Relaxed structures from a DFT study of the aqueous cleavage of the Ga-N bond of Ga(OH)2(H2O)-NH2 (a cluster model of GaN) by acid hydrolysis with H3O⁺; 3 further explicit waters, hydrolysis

They can include metastable forms and fragments. Learned potentials proposed many of the starting structures.

The reactants' complex (1 Ga, 15 H, 1 N and 7 O atoms, charge +1, singlet), relaxed in B3LYP-D4 in a continuum of water:
24
pbc="F F F"
O 1.303 3.162 0.844
Ga 0.841 1.405 0.67
O 2.141 0.102 0.619
O -0.195 1.36 -0.955
N -0.432 0.753 2.043
O 0.809 -0.304 -2.688
O -1.369 -1.683 0.729
O 1.017 -2.013 -0.571
O -2.571 0.391 -0.549
H 1.951 3.299 1.551
H 2.948 0.401 0.173
H 0.2 0.76 -1.674
H -1.153 1.041 -0.835
H -0.815 -0.168 1.761
H 0.025 0.643 2.954
H 0.171 -0.57 -3.369
H -1.223 1.393 2.174
H 0.885 -1.078 -2.077
H -1.763 -2.504 1.059
H -0.537 -1.941 0.258
H 1.535 -1.307 -0.093
H 1.545 -2.824 -0.522
H -3.034 0.144 -1.365
H -2.278 -0.46 -0.137

The products' complex (1 Ga, 15 H, 1 N and 7 O atoms, charge +1, singlet), relaxed in B3LYP-D4 in a continuum of water:
24
pbc="F F F"
O -2.012 0.533 0.786
Ga -0.928 -0.936 0.521
O -1.708 -2.588 0.259
O 0.414 -0.795 1.782
N -0.485 2.813 0.586
O -0.179 -0.717 -1.275
O 1.863 1.373 1.219
O 2.014 0.672 -1.397
O -0.272 -3.303 -1.949
H -2.798 0.515 0.219
H -1.836 -3.081 1.083
H -1.155 1.996 0.634
H 0.951 -1.601 1.826
H -0.786 3.559 1.221
H 0.459 2.465 0.862
H -0.451 3.181 -0.37
H -0.069 -1.604 -1.718
H 0.683 -0.185 -1.357
H 2.587 1.542 1.84
H 1.4 0.542 1.527
H 2.088 1.015 -0.471
H 1.923 1.456 -1.96
H -0.874 -3.312 -1.164
H -0.829 -3.539 -2.706
